Relaxed structures from a DFT study of the etch step (*N)2(*NH)TiF + H2O(g) → (*N)2TiF(OH)···*NH2 (H2O adding across the Ti-N back bond (to *NH); Ti in place of the reacting Si atom) on β-Si3N4(0001) with 6.0 NH2 and 6.0 NH per nm²

They can include metastable forms, forms that only their symmetry keeps from distorting, and reference structures, such as a clean host or a free molecule. Many lattices were held, and may come from another functional. Learned potentials proposed many of the starting structures, and made any amorphous part.

A slab (1 F, 45 H, 68 N, 1 O, 44 Si and 1 Ti atoms), relaxed in r2SCAN+rVV10 with the first 60 atoms held:
160
Lattice="13.1581 0 0 -6.5791 11.3953 0 0 0 25" pbc="T T F"
H 10.907 0.976 6
H 6.859 1.361 6
H 1.971 1.461 6
H 4.328 4.775 6
H 0.28 5.159 6
H 8.55 5.26 6
H -2.251 8.573 6
H 6.859 8.958 6
H 1.971 9.058 6
H 4.546 1.866 6.36
H -0.657 2.727 6.36
H 9.269 3.005 6.359
H -2.033 5.664 6.36
H 5.922 6.525 6.36
H 2.689 6.803 6.359
H 4.546 9.463 6.36
H -0.657 10.323 6.36
H -3.89 10.602 6.359
N 8.772 0 7.197
Si 10.487 0.212 7.197
Si 7.731 1.379 7.197
Si 1.52 2.207 7.197
N -0.203 2.392 7.197
N 4.609 2.426 7.197
N 8.752 2.779 7.197
N 2.193 3.798 7.197
Si 3.908 4.011 7.197
Si 1.152 5.177 7.197
Si 8.099 6.006 7.197
N -1.97 6.225 7.197
N 6.376 6.191 7.197
N 2.173 6.577 7.197
N -4.386 7.597 7.197
Si -2.672 7.809 7.197
Si 7.731 8.975 7.197
Si 1.52 9.804 7.197
N -0.203 9.989 7.197
N 4.609 10.023 7.197
N -4.406 10.375 7.197
N 4.386 0 8.649
N 10.985 1.02 8.649
N 1.97 1.372 8.649
N 6.783 1.406 8.649
Si 5.059 1.591 8.649
Si -1.152 2.42 8.649
Si 9.251 3.586 8.649
N -2.193 3.799 8.649
N 4.406 4.818 8.649
N 0.203 5.205 8.649
N 8.549 5.171 8.649
Si -1.52 5.389 8.649
Si 5.427 6.218 8.649
Si 2.672 7.384 8.649
N 4.386 7.597 8.649
N -2.173 8.617 8.649
N 1.97 8.969 8.649
N 6.782 9.003 8.649
Si 5.059 9.188 8.649
Si -1.152 10.017 8.649
Si -3.908 11.183 8.649
Si 10.501 0.198 10.108
Si 7.743 1.383 10.096
Si 1.514 2.196 10.133
N -0.22 2.401 10.101
N 4.62 2.419 10.089
N 8.754 2.793 10.092
N 2.193 3.791 10.14
Si 3.909 4.001 10.103
Si 1.159 5.179 10.105
Si 8.077 6.007 10.099
N -1.949 6.224 10.091
N 6.354 6.187 10.096
N 2.173 6.588 10.094
N 8.771 7.59 10.128
Si -2.668 7.802 10.1
Si 7.74 8.978 10.099
Si 1.509 9.803 10.102
N -0.215 9.987 10.092
N 4.624 10.011 10.095
N -4.378 10.359 10.083
N 2.202 11.393 10.13
N 6.804 1.408 11.547
Si 5.087 1.591 11.54
Si -1.208 2.436 11.514
Si 9.223 3.619 11.545
Si -3.898 11.179 11.534
N 4.397 0.003 11.634
N 11 0.998 11.579
N 1.939 1.328 11.554
N 10.936 3.825 11.608
N 4.381 4.814 11.557
N 0.218 5.182 11.569
N 8.513 5.187 11.559
Si -1.503 5.401 11.55
Si 5.405 6.205 11.557
Si 2.666 7.397 11.554
N 4.384 7.599 11.639
N -2.177 8.609 11.553
N 1.95 8.969 11.555
N 6.805 9.025 11.558
Si 5.084 9.179 11.551
Si -1.16 10.006 11.552
N 4.615 2.49 12.901
N 8.748 2.728 12.927
N 6.412 6.233 12.938
N -2.027 6.262 12.927
N 2.176 6.515 12.936
N -0.161 10.004 12.937
N 4.573 10.039 12.93
Si 10.463 0.192 13.04
Si 7.721 1.362 13.013
N -0.281 2.504 12.993
Si 3.888 4.024 13.027
Si 1.166 5.143 13.034
Si 8.106 6.035 13.016
Si -2.685 7.84 13.021
Si 7.724 8.997 13.032
Si 1.532 9.797 13.02
N -4.42 10.379 12.957
N -4.391 7.623 13.18
N 2.179 11.392 13.164
N 2.182 3.764 13.268
Ti 1.72 1.889 13.417
H -0.38 3.431 13.435
H 9.461 2.787 13.648
H -2.438 5.628 13.613
H 2.93 6.484 13.624
H 6.065 6.911 13.618
H 4.21 9.403 13.639
H -0.521 10.661 13.629
H -0.819 1.944 13.659
H 4.406 1.871 13.681
H -3.699 10.388 13.679
N 6.748 1.307 14.436
N 4.346 4.917 14.433
N 0.119 5.081 14.402
N 8.665 5.19 14.422
N -2.239 8.722 14.432
N 6.726 8.915 14.44
N 2.099 8.975 14.423
N 10.945 0.962 14.5
F 3.052 1.246 14.578
H 8.28 4.267 14.575
H 5.325 5.132 14.56
H -0.551 5.821 14.551
H 1.785 8.031 14.594
H -1.26 8.911 14.595
H 6.135 9.718 14.613
H 6.139 2.079 14.665
O 0.615 1.144 14.835
H 11.869 0.824 14.913
H 10.243 1.17 15.192
H 7.191 0.926 15.26
H 3.914 4.595 15.29
H 0.517 4.726 15.26
H 8.623 5.74 15.27
H -2.718 8.455 15.281
H 7.245 8.677 15.277
H 2.138 9.524 15.271
H 1.224 0.667 15.41

A slab (1 F, 45 H, 68 N, 1 O, 44 Si and 1 Ti atoms), relaxed in r2SCAN+rVV10 with the first 60 atoms held:
160
Lattice="13.1581 0 0 -6.5791 11.3953 0 0 0 25" pbc="T T F"
H 10.907 0.976 6
H 6.859 1.361 6
H 1.971 1.461 6
H 4.328 4.775 6
H 0.28 5.159 6
H 8.55 5.26 6
H -2.251 8.573 6
H 6.859 8.958 6
H 1.971 9.058 6
H 4.546 1.866 6.36
H -0.657 2.727 6.36
H 9.269 3.005 6.359
H -2.033 5.664 6.36
H 5.922 6.525 6.36
H 2.689 6.803 6.359
H 4.546 9.463 6.36
H -0.657 10.323 6.36
H -3.89 10.602 6.359
N 8.772 0 7.197
Si 10.487 0.212 7.197
Si 7.731 1.379 7.197
Si 1.52 2.207 7.197
N -0.203 2.392 7.197
N 4.609 2.426 7.197
N 8.752 2.779 7.197
N 2.193 3.798 7.197
Si 3.908 4.011 7.197
Si 1.152 5.177 7.197
Si 8.099 6.006 7.197
N -1.97 6.225 7.197
N 6.376 6.191 7.197
N 2.173 6.577 7.197
N -4.386 7.597 7.197
Si -2.672 7.809 7.197
Si 7.731 8.975 7.197
Si 1.52 9.804 7.197
N -0.203 9.989 7.197
N 4.609 10.023 7.197
N -4.406 10.375 7.197
N 4.386 0 8.649
N 10.985 1.02 8.649
N 1.97 1.372 8.649
N 6.783 1.406 8.649
Si 5.059 1.591 8.649
Si -1.152 2.42 8.649
Si 9.251 3.586 8.649
N -2.193 3.799 8.649
N 4.406 4.818 8.649
N 0.203 5.205 8.649
N 8.549 5.171 8.649
Si -1.52 5.389 8.649
Si 5.427 6.218 8.649
Si 2.672 7.384 8.649
N 4.386 7.597 8.649
N -2.173 8.617 8.649
N 1.97 8.969 8.649
N 6.782 9.003 8.649
Si 5.059 9.188 8.649
Si -1.152 10.017 8.649
Si -3.908 11.183 8.649
Si 10.499 0.198 10.108
Si 7.742 1.383 10.096
Si 1.515 2.198 10.132
N -0.218 2.4 10.099
N 4.62 2.418 10.09
N 8.754 2.793 10.093
N 2.195 3.792 10.138
Si 3.91 4.002 10.102
Si 1.16 5.179 10.105
Si 8.079 6.009 10.098
N -1.946 6.225 10.09
N 6.355 6.188 10.095
N 2.173 6.589 10.095
N 8.773 7.59 10.123
Si -2.666 7.804 10.104
Si 7.74 8.975 10.098
Si 1.507 9.803 10.102
N -0.217 9.987 10.094
N 4.624 10.011 10.095
N -4.381 10.36 10.085
N 2.201 11.394 10.128
N 6.804 1.408 11.548
Si 5.086 1.592 11.541
Si -1.209 2.434 11.511
Si 9.224 3.621 11.544
Si -1.501 5.399 11.547
Si 5.085 9.178 11.55
Si -3.9 11.182 11.533
N 4.395 0.004 11.639
N 10.999 0.997 11.579
N 1.946 1.337 11.556
N 10.938 3.824 11.605
N 4.382 4.817 11.555
N 0.221 5.177 11.568
N 8.516 5.189 11.556
Si 5.408 6.206 11.556
Si 2.665 7.4 11.554
N 4.384 7.598 11.641
N -2.178 8.607 11.56
N 1.949 8.972 11.555
N 6.803 9.013 11.553
Si -1.162 10.003 11.556
N 4.616 2.496 12.903
N 8.742 2.736 12.926
N 6.415 6.224 12.937
N -2.016 6.264 12.919
N 2.169 6.522 12.936
N -0.159 10.012 12.941
N 4.581 10.04 12.929
N -4.443 10.374 12.945
Si 10.468 0.191 13.044
Si 7.725 1.364 13.011
N -0.276 2.498 12.987
Si 3.897 4.035 13.029
Si 1.16 5.151 13.037
Si 8.111 6.031 13.018
Si -2.684 7.83 13.038
Si 7.718 8.984 13.029
Si 1.535 9.801 13.021
N 8.763 0 13.16
N -4.392 7.621 13.17
N 2.189 3.777 13.272
Ti 1.73 1.915 13.412
H -0.389 3.417 13.444
H -0.794 1.914 13.648
H -2.381 5.634 13.632
H 2.916 6.503 13.633
H 6.064 6.893 13.623
H 4.227 9.405 13.644
H -0.502 10.695 13.617
H 4.419 1.877 13.684
H 9.425 2.839 13.669
H -3.822 10.542 13.73
N 6.754 1.305 14.437
N 4.352 4.923 14.436
N 0.119 5.083 14.408
N 8.67 5.2 14.428
N 6.733 8.906 14.444
N 2.105 8.984 14.427
N 10.961 0.93 14.512
F 3.064 1.155 14.516
N -2.182 8.54 14.514
H 8.249 4.308 14.647
H 5.33 5.136 14.574
H -0.528 5.839 14.585
H 1.766 8.053 14.62
H -1.261 8.95 14.568
H 6.145 9.703 14.644
H 6.157 2.084 14.675
H 11.888 0.824 14.925
O 0.643 1.241 14.886
H -2.844 9.025 15.1
H 10.278 1.26 15.174
H 7.203 0.92 15.256
H 3.904 4.62 15.291
H 0.522 4.709 15.256
H 8.745 5.782 15.252
H 7.229 8.606 15.274
H 2.163 9.547 15.264
H 1.248 0.785 15.48

A slab (1 F, 45 H, 68 N, 1 O, 44 Si and 1 Ti atoms), relaxed in r2SCAN+rVV10 with the first 60 atoms held:
160
Lattice="13.1581 0 0 -6.5791 11.3953 0 0 0 25" pbc="T T F"
H 10.907 0.976 6
H 6.859 1.361 6
H 1.971 1.461 6
H 4.328 4.775 6
H 0.28 5.159 6
H 8.55 5.26 6
H -2.251 8.573 6
H 6.859 8.958 6
H 1.971 9.058 6
H 4.546 1.866 6.36
H -0.657 2.727 6.36
H 9.268 3.005 6.359
H -2.033 5.664 6.36
H 5.922 6.525 6.36
H 2.69 6.803 6.359
H 4.546 9.463 6.36
H -0.657 10.323 6.36
H -3.89 10.602 6.359
N 8.772 0 7.197
Si 10.487 0.212 7.197
Si 7.731 1.378 7.197
Si 1.52 2.207 7.197
N -0.203 2.392 7.197
N 4.609 2.426 7.197
N 8.752 2.779 7.197
N 2.193 3.798 7.197
Si 3.908 4.011 7.197
Si 1.152 5.177 7.197
Si 8.099 6.006 7.197
N -1.97 6.225 7.197
N 6.376 6.19 7.197
N 2.173 6.577 7.197
N -4.386 7.597 7.197
Si -2.672 7.809 7.197
Si 7.731 8.975 7.197
Si 1.52 9.804 7.197
N -0.203 9.989 7.197
N 4.609 10.023 7.197
N -4.406 10.375 7.197
N 4.386 0 8.649
N 10.985 1.02 8.649
N 1.97 1.372 8.649
N 6.782 1.406 8.649
Si 5.059 1.591 8.649
Si -1.152 2.42 8.649
Si 9.251 3.586 8.649
N -2.193 3.798 8.649
N 4.406 4.818 8.649
N 0.203 5.205 8.649
N 8.549 5.171 8.649
Si -1.52 5.39 8.649
Si 5.427 6.218 8.649
Si 2.672 7.384 8.649
N 4.386 7.597 8.649
N -2.173 8.617 8.649
N 1.97 8.969 8.649
N 6.782 9.003 8.649
Si 5.059 9.188 8.649
Si -1.152 10.017 8.649
Si -3.908 11.183 8.649
Si 10.501 0.198 10.108
Si 7.743 1.384 10.097
Si 1.513 2.196 10.133
N -0.22 2.402 10.102
N 4.62 2.418 10.089
N 8.754 2.793 10.093
N 2.193 3.791 10.14
Si 3.909 4.001 10.103
Si 1.158 5.179 10.106
Si 8.077 6.007 10.099
N -1.949 6.224 10.091
N 6.353 6.186 10.097
N 2.173 6.588 10.094
N 8.771 7.589 10.128
Si -2.668 7.803 10.1
Si 7.74 8.978 10.099
Si 1.509 9.803 10.102
N -0.214 9.988 10.092
N 4.624 10.011 10.095
N -4.378 10.359 10.083
N 2.203 11.394 10.131
N 6.805 1.41 11.548
Si 5.087 1.591 11.54
Si -1.208 2.436 11.516
Si 9.222 3.619 11.547
Si -3.898 11.178 11.534
N 4.398 0.003 11.633
N 11.001 0.997 11.581
N 1.937 1.327 11.554
N 10.936 3.825 11.607
N 4.38 4.813 11.558
N 0.217 5.183 11.57
N 8.511 5.186 11.56
Si -1.504 5.402 11.55
Si 5.404 6.204 11.557
Si 2.666 7.397 11.553
N 4.384 7.598 11.638
N -2.176 8.609 11.553
N 1.949 8.969 11.556
N 6.805 9.026 11.558
Si 5.084 9.178 11.551
Si -1.159 10.007 11.552
N 4.612 2.488 12.901
N 8.751 2.728 12.93
N 6.41 6.234 12.938
N -2.029 6.262 12.927
N 2.178 6.515 12.935
N -0.162 10.006 12.938
N 4.57 10.035 12.928
Si 10.463 0.189 13.04
Si 7.722 1.363 13.014
N -0.283 2.51 12.997
Si 3.885 4.024 13.028
Si 1.165 5.145 13.035
Si 8.104 6.037 13.016
Si -2.686 7.84 13.021
Si 7.724 8.998 13.032
Si 1.531 9.797 13.02
N -4.416 10.378 12.957
N -4.392 7.624 13.178
N 2.18 11.391 13.165
N 2.179 3.765 13.269
Ti 1.718 1.886 13.414
H -0.382 3.44 13.434
H 9.475 2.768 13.643
H -2.446 5.629 13.611
H 2.933 6.482 13.622
H 6.063 6.912 13.618
H 4.207 9.399 13.637
H -0.519 10.668 13.627
H 4.403 1.87 13.681
H -0.817 1.953 13.667
H -3.694 10.383 13.677
N 6.748 1.306 14.435
N 4.344 4.915 14.434
N 0.118 5.088 14.402
N 8.664 5.199 14.423
N -2.238 8.722 14.431
N 6.725 8.917 14.44
N 2.096 8.974 14.425
N 10.939 0.965 14.501
H -0.555 5.827 14.543
F 3.047 1.255 14.584
H 8.298 4.268 14.577
H 5.324 5.128 14.561
H 1.783 8.027 14.588
H -1.26 8.914 14.59
H 6.135 9.721 14.613
H 6.141 2.08 14.664
O 0.61 1.106 14.808
H 11.868 0.818 14.903
H 10.236 1.077 15.215
H 7.191 0.927 15.26
H 3.913 4.591 15.291
H 0.519 4.745 15.264
H 8.619 5.747 15.273
H -2.711 8.448 15.282
H 7.242 8.676 15.277
H 2.113 9.519 15.276
H 1.214 0.61 15.372
